Relaxed structures: amorphous Sb25As15Se60

A learned potential made each cell by melting and quenching, and set its density. DFT then relaxed only the atoms.

A cell of the glass (12 As, 20 Sb and 48 Se atoms), relaxed in r2SCAN-D3:
80
Lattice="13.4822 0 0 0 13.4822 0 0 0 13.4822" pbc="T T T"
As 3.347 12.984 0.597
Sb 1.87 2.73 0.706
Se 12.94 7.927 0.947
Se 1.513 11.495 0.914
Se 7.552 8.351 1.225
Se 13.147 1.586 1.253
Se 8.17 4.543 1.254
As 3.349 7.029 1.257
Se 7.868 12.219 1.402
As 0.833 6.146 1.499
Se 4.54 5.024 1.672
Sb 10.587 4.391 2.219
Sb 6.613 0.661 2.615
Se 11.696 12.213 2.817
Se 4.28 12.938 2.833
Se 3.848 8.683 2.895
Sb 7.573 6.403 3.002
Sb 0.723 12.813 3.043
Se 9.958 2.261 3.58
As 1.507 8.786 3.641
Se 10.072 6.399 3.796
As 11.609 10.076 3.946
Se 1.856 4.037 3.993
As 3.969 2.942 4.202
Se 9.214 10.045 4.15
Se 1.524 10.855 4.755
Se 6.729 13.145 5.005
As 4.759 5.048 5.316
Se 13.19 6.076 5.434
As 1.905 7.099 5.546
Sb 9.236 12.86 5.628
Se 13.028 1.422 5.725
Sb 10.935 2.954 5.89
Se 6.875 4.063 5.916
Se 3.412 1.522 6.048
Se 11.958 10.536 6.322
Se 6.818 7.936 6.482
Sb 1.468 3.129 6.622
Se 4.502 10.884 6.575
Sb 9.656 9.35 6.791
As 4.504 8.525 6.973
Se 9.167 1.554 7.127
Se 3.71 4.997 7.469
As 12.474 7.286 7.458
Se 1.168 8.556 7.463
Se 8.466 11.484 7.737
Sb 6.963 5.686 7.909
Se 9.602 5.628 7.99
Sb 1.149 13.129 8.105
Sb 4.867 11.312 9.122
Se 1.33 2.05 9.198
Se 13.135 5.712 9.153
Se 12.319 12.506 9.17
Se 4.574 8.673 9.418
Se 10.518 8.808 9.511
Se 11.21 2.485 9.571
Sb 1.895 7.155 9.669
Se 2.528 12.007 9.997
Se 7.69 3.458 10.322
As 9.19 1.531 10.41
Sb 9.711 5.096 10.528
Sb 9.791 10.896 10.73
Se 3.897 4.453 10.911
Sb 4.496 1.943 11.048
Se 0.825 9.078 11.091
Se 8.005 7.02 11.327
Se 7.357 10.322 11.47
Se 12.748 12.738 11.458
Sb 12.218 7.756 11.822
Se 2.106 1.273 11.968
Sb 12.314 1.846 11.967
Sb 6.941 12.721 12.525
Sb 5.637 5.166 12.693
Se 4.329 7.619 12.69
Se 9.833 1.719 12.778
Se 4.669 11.453 12.796
Se 0.817 4.875 12.995
Se 10.592 9.55 12.996
Se 5.596 2.148 13.34
As 9.221 7.372 13.36

A cell of the glass (12 As, 20 Sb and 48 Se atoms), relaxed in r2SCAN-D3:
80
Lattice="13.4822 0 0 0 13.4822 0 0 0 13.4822" pbc="T T T"
Se 11.649 11.414 0.083
Sb 9.192 10.296 0.328
Se 7.559 12.202 1.161
Sb 6.931 3.896 1.464
As 12.794 6.17 1.523
Se 4.044 10.698 1.463
Se 9.517 3.818 1.574
Sb 1.524 10.182 1.701
Se 3.209 2.966 1.85
As 12.045 11.647 2.438
Se 0.769 12.621 2.366
Sb 4.514 0.889 2.73
Se 1.571 5.951 2.658
Se 13.12 2.565 2.846
Sb 5.45 7.36 2.912
Se 10.698 0.115 2.956
Se 12.167 7.996 2.975
Se 6.685 2.222 3.485
Se 7.728 6.408 3.456
Sb 8.433 12.383 3.56
Sb 1.777 3.491 3.949
Se 9.689 10.125 3.931
Se 5.916 9.597 4.222
Se 2.107 9.512 4.285
Sb 0.597 7.451 4.677
Sb 11.404 2.465 4.813
Se 4.105 5.993 4.755
Se 3.307 0.978 5.038
Sb 8.049 8.679 5.348
Se 12.205 4.807 5.665
Sb 6.079 5.358 6.322
As 3.979 8.659 6.42
Se 12.873 1.024 6.493
Sb 2.218 12.308 6.484
As 11.367 12.629 6.471
Sb 6.095 1.673 6.672
Se 8.487 2.866 6.771
As 10.517 5.597 7.229
Se 12.869 10.885 7.19
As 8.135 12.645 7.27
Se 4.299 10.959 7.358
Se 4.529 3.592 7.509
Se 7.838 10.324 7.625
Se 12.163 7.321 7.715
Se 5.826 7.568 7.754
Se 2.075 7.947 7.802
Se 10.138 13.033 8.53
Sb 11.141 9.539 8.732
Se 2.7 0.053 8.753
Se 6.605 0.243 8.838
Se 10.974 4.224 9.142
Sb 8.906 2.603 9.322
As 1.059 1.706 9.523
Sb 3.42 6.436 9.461
Se 1.142 5.193 10.049
Se 7.166 4.42 10.128
Se 8.934 7.425 10.064
Se 12.632 0.426 10.268
Sb 2.734 10.393 10.299
Sb 7.115 9.328 10.649
Se 12.845 9.491 10.687
As 5.549 2.956 11.151
Sb 12.337 7.013 11.327
Se 8.892 11.073 11.346
Se 4.885 11.62 11.287
Se 3.575 8.181 11.383
Se 2.178 1.715 11.674
Se 4.545 4.923 12.125
Sb 1.982 4.255 12.338
As 8.625 6.552 12.318
Se 1.516 11.478 12.435
As 12.497 1.013 12.618
Se 12.227 3.478 12.561
Se 10.079 0.808 12.71
As 9.822 3.197 12.709
Se 6.941 8.157 13.026
Se 6.656 1.97 13.087
As 3.638 12.353 13.21
Se 0.623 7.228 13.26
Se 10.637 7.472 13.358

A cell of the glass (12 As, 20 Sb and 48 Se atoms), relaxed in r2SCAN-D3:
80
Lattice="13.4822 0 0 0 13.4822 0 0 0 13.4822" pbc="T T T"
Se 2.077 2.251 0.206
Se 9.054 11.535 0.151
As 3.666 4.076 0.365
Se 1.968 9.33 0.676
Se 7.697 5.232 0.842
Se 2.18 5.878 0.79
Se 13.249 0.263 1.075
Se 9.441 1.915 1.245
Sb 10.153 6.88 1.238
Se 5.61 10.51 1.175
Sb 4.021 7.786 1.279
Se 11.7 9.206 1.358
Sb 7.287 0.387 1.511
As 0.18 2.568 1.684
Se 8.262 8.409 2.12
As 9.777 10.296 2.158
Se 5.741 2.249 2.623
Se 3.006 11.924 3.083
Sb 7.643 3.862 3.177
Sb 1.307 9.819 3.192
Se 13.196 7.157 3.296
As 10.478 13.019 3.393
Se 1.69 2.001 3.459
Se 5.918 5.777 3.721
Se 8.092 13.009 3.821
Se 3.048 8.207 4.366
Se 11.043 1.552 4.657
Sb 1.383 6.289 5.027
Se 10.774 5.243 5.1
Se 6.158 10.485 5.059
Sb 4.485 12.518 5.077
Se 11.225 11.579 5.165
Sb 11.361 7.784 5.4
As 0.723 2.456 5.616
As 5.619 5.358 6.059
Se 3.108 2.621 6.168
Se 7.157 3.507 6.374
As 11.511 0.105 6.562
Se 0.445 0.257 6.6
Se 7.096 7.198 6.75
Sb 4.707 9.315 6.849
Se 0.027 7.585 6.885
Se 3.048 11.413 6.978
Sb 9.252 4.937 7.246
Se 7.703 0.228 7.528
Sb 8.481 11.172 7.669
Se 10.485 2.751 8.038
Se 10.098 8.233 8.034
Se 12.738 10.943 8.225
Se 1.279 4.665 8.299
Se 3.344 1.754 8.361
Se 6.299 10.149 8.822
Se 4.455 6.674 9.011
Sb 12.528 5.605 9.109
As 8.955 1.334 9.274
Sb 6.974 7.287 9.428
Sb 4.575 12.401 9.591
Sb 6.761 2.87 9.714
Sb 0.699 12.403 9.847
Sb 11.22 9.658 9.949
Se 9.318 11.5 10.083
Sb 1.799 2.923 10.181
Se 8.137 4.987 10.196
Se 12.68 1.093 10.328
Se 0.05 7.617 10.462
Se 3.182 10.499 10.793
As 3.409 6.689 11.18
Se 3.578 0.73 11.297
Se 3.97 4.314 11.375
Se 12.546 4.404 11.545
Se 6.173 12.361 11.887
Se 13.183 11.303 12.025
Se 10.138 7.152 12.126
Se 6.778 2.332 12.328
As 12.531 6.633 12.428
Se 5.26 7.493 12.444
Sb 11.697 13.416 12.443
As 7.135 10.28 12.801
As 8.763 3.47 12.971
Sb 3.779 11.84 13.061

A cell of the glass (12 As, 20 Sb and 48 Se atoms), relaxed in r2SCAN-D3:
80
Lattice="13.4822 0 0 0 13.4822 0 0 0 13.4822" pbc="T T T"
Sb 1.511 10.143 0.083
Se 9.626 11.754 0.494
Se 5.641 12.708 0.582
Sb 4.866 8.296 0.688
Se 1.07 3.344 0.925
Sb 8.672 9.432 1.049
As 13.289 7.164 1.052
Sb 6.65 1.706 1.275
Se 12.152 0.662 1.633
Se 6.213 6.349 1.752
Se 11.58 5.675 1.858
Se 12.205 9.157 1.863
Se 2.47 11.708 1.933
Se 8.871 3.497 2.289
Sb 2.84 4.739 2.342
As 0.511 1.556 2.462
Se 6.608 10.032 2.629
Se 1.485 6.988 2.783
Se 8.032 13.295 3.497
As 1.579 10.409 3.71
Se 5.323 2.877 3.77
Sb 9.853 1.643 3.902
Se 9.999 10.791 4.235
Sb 7.279 4.365 4.283
As 13.281 3.553 4.421
Sb 11.588 8.795 4.523
Se 9.395 7.278 4.619
Se 13.334 11.908 4.609
Se 2.159 3.868 4.74
Se 4.031 13.279 4.651
Sb 7.811 9.321 4.784
Se 5.862 7.55 5.566
As 3.148 11.215 5.552
Se 8.751 2.868 5.945
Se 12.258 5.282 5.872
Se 12.83 1.766 5.988
Sb 7.282 13.437 6.048
Se 1.686 7.872 6.411
Se 6.643 10.91 6.415
Sb 2.93 1.218 6.584
Se 1.096 11.957 6.653
Se 9.782 13.024 7.018
Se 5.042 2.718 7.172
Se 11.499 8.888 7.586
Sb 12.381 3.547 7.829
As 7.526 5.246 7.789
As 6.37 7.499 7.911
Sb 13.365 7.21 8.149
Se 1.42 3.963 8.397
Sb 3.073 8.874 8.365
Se 3.603 13.128 8.602
Se 9.7 5.856 8.769
Se 4.366 6.614 8.798
As 9.199 0.832 8.976
Se 7.003 13.336 9.164
Se 8.621 9.98 9.354
Sb 5.094 1.629 9.515
Se 6.932 4.201 9.897
Sb 11.15 10.189 9.931
Se 1.15 8.574 10.049
As 9.312 4.034 10.445
Sb 8.493 7.808 10.727
Se 10.275 13.035 10.737
Sb 1.01 12.899 10.844
Se 12.976 1.583 10.864
Sb 1.246 3.501 10.979
Se 12.78 5.2 11.427
Se 10.802 8.283 11.751
Se 3.426 10.562 11.806
As 4.513 12.781 11.978
As 8.26 12.722 12.219
Se 2.583 0.599 12.541
Se 9.23 5.133 12.557
Se 3.791 6.444 12.617
Se 6.853 9.303 12.612
Se 13.076 11.602 12.618
Se 8.542 1.541 12.803
As 5.868 5.275 13.034
Se 4.887 3.109 13.289
Sb 11.517 3.957 13.367

A cell of the glass (12 As, 20 Sb and 48 Se atoms), relaxed in r2SCAN-D3:
80
Lattice="13.4822 0 0 0 13.4822 0 0 0 13.4822" pbc="T T T"
Sb 6.298 0.586 0.272
As 12.981 10.38 0.539
Se 10.806 11.479 0.472
Se 2.788 5.201 0.585
Se 12.485 8.018 0.691
Se 3.979 1.127 1.383
Se 6.605 5.923 1.62
Sb 10.9 1.389 1.686
Se 0.459 0.239 1.949
Se 9.358 8.203 1.976
Sb 6.777 8.591 1.969
Se 8.555 2.603 2.179
Se 3.547 10.742 2.172
Se 6.916 12.472 2.371
Se 12.062 3.61 2.479
Se 5.099 4.618 2.909
Se 13.288 10.232 2.914
Sb 0.862 2.592 3.088
Sb 4.497 12.87 3.295
As 0.102 12.397 3.957
Se 0.332 6.208 4.182
Sb 8.343 1.023 4.32
Se 3.911 8.063 4.254
Sb 9.188 10.732 4.28
Se 11.295 12.975 4.499
Sb 7.062 4.241 4.736
Se 10.15 6.082 4.769
Se 7.578 8.688 5.041
Se 6.022 1.858 5.119
Sb 3.628 5.629 5.192
Se 0.121 1.909 5.491
Se 11.115 9.545 5.559
As 12.207 5.29 5.789
Sb 0.806 8.196 5.81
Se 9.425 2.856 6.118
Se 4.003 10.895 6.444
Se 8.343 12.198 6.361
As 2.207 2.536 6.482
As 4.684 8.631 6.486
Sb 9.495 7.773 6.607
Se 5.737 5.431 6.667
Sb 11.118 11.976 7.219
Se 2.687 7.246 7.383
Se 0.277 11.399 7.394
Se 12.571 7.025 7.474
Se 2.893 0.54 7.682
As 8.926 1.596 8.105
Se 1.147 3.798 8.211
Se 11.186 0.879 8.56
As 0.729 13.439 8.585
Se 6.083 0.018 8.74
Sb 4.593 11.465 9.033
Se 10.242 4.932 9.084
Sb 8.141 11.81 9.175
Se 6.582 9.797 9.364
Se 10.382 10.435 9.352
As 3.194 3.6 9.52
Se 7.015 6.363 9.74
As 6.62 4.005 9.797
Sb 1.68 9.961 10.001
As 8.988 3.166 10.071
Se 3.219 5.845 10.316
As 9.334 6.754 10.325
Se 12.956 8.7 10.516
Se 1.216 12.428 10.734
Se 2.475 2.179 11.322
Se 8.518 13.08 11.442
Se 12.974 4.943 11.694
Sb 11.093 12.81 11.664
Se 6.076 3.641 12.153
Sb 0.688 7.182 12.292
Se 2.933 9.505 12.277
Se 5.293 12.159 12.327
Sb 4.763 5.885 12.469
Se 11.276 1.793 12.638
Se 9.416 6.081 12.604
Se 7.035 9.024 12.899
Sb 1.084 3.466 13.067
As 9.403 8.492 13.059
Sb 2.97 11.924 13.4

A cell of the glass (12 As, 20 Sb and 48 Se atoms), relaxed in r2SCAN-D3:
80
Lattice="13.4822 0 0 0 13.4822 0 0 0 13.4822" pbc="T T T"
Se 8.073 2.184 0.43
Sb 12.333 2.307 0.439
As 5.614 12.63 0.566
Se 9.279 8.536 0.938
Se 10.028 12.433 1.108
Se 1.33 10.065 1.23
Sb 11.302 10.277 1.192
Sb 3.834 8.787 1.304
Se 10.965 4.779 1.959
As 7.552 9.851 2.013
As 12.774 6.142 2.213
Se 4.54 2.006 2.302
Se 6.932 4.788 2.625
Se 2.914 6.656 2.689
Se 6.251 7.933 2.671
Sb 2.753 12.553 2.812
Sb 7.173 2.122 3.028
Se 4.138 10.355 3.32
Se 7.124 12.989 3.338
Se 0.89 2.582 3.477
Sb 9.372 6.802 3.654
Se 9.797 2.007 3.751
Se 11.863 7.654 3.819
Se 0.272 12.339 3.828
Sb 9.611 12.929 4.116
As 0.477 4.771 4.227
Sb 3.711 2.284 4.726
As 3.327 7.385 4.88
Se 9.217 9.219 4.944
Se 1.371 9.047 5.057
Sb 6.482 5.14 5.173
Se 3.698 13.22 5.192
Sb 12.486 1.831 5.69
Se 6.344 2.566 5.675
Se 12.258 4.422 5.84
Se 8.948 5.312 5.846
Se 2.134 5.573 5.932
As 0.834 11.472 5.955
Se 5.802 10.487 6.117
Se 12.109 10.538 6.273
As 7.376 8.7 6.394
Se 8.527 13.172 6.617
Sb 13.103 8.17 6.836
Se 1.128 1.469 7.143
As 10.57 13.171 7.843
Se 10.944 2.134 7.978
As 8.78 9.769 8.119
Sb 3.279 8.956 8.298
Sb 5.916 11.941 8.283
Se 9.661 7.583 8.812
Se 0.807 9.092 8.999
Se 3.443 11.424 8.95
Se 13.402 5.225 9.081
Se 5.568 4.602 9.306
Sb 13.361 1.986 9.422
As 6.191 7.074 9.648
Se 13.274 12.859 9.715
Se 7.006 10.057 9.75
Se 9.462 12.758 9.909
Se 2.813 1.981 10.239
Se 4.074 7.788 10.556
Sb 3.314 4.588 10.731
Se 6.141 1.298 10.971
As 9.515 7.983 11.178
Sb 13.018 5.744 11.42
Sb 11.467 13.032 11.588
Se 11.072 2.275 11.655
Sb 6.872 3.654 11.728
Se 7.277 7.084 11.806
Se 10.469 5.846 11.898
Se 11.858 10.028 12.061
Sb 0.987 9.966 12.167
Se 3.88 12.431 12.37
As 7.497 0.187 12.646
Sb 2.869 1.321 12.801
Se 0.99 7.389 12.762
Se 4.67 4.424 12.944
Se 0.638 4.1 13.138
Se 0.561 0.268 13.425
Se 6.393 10.432 13.429
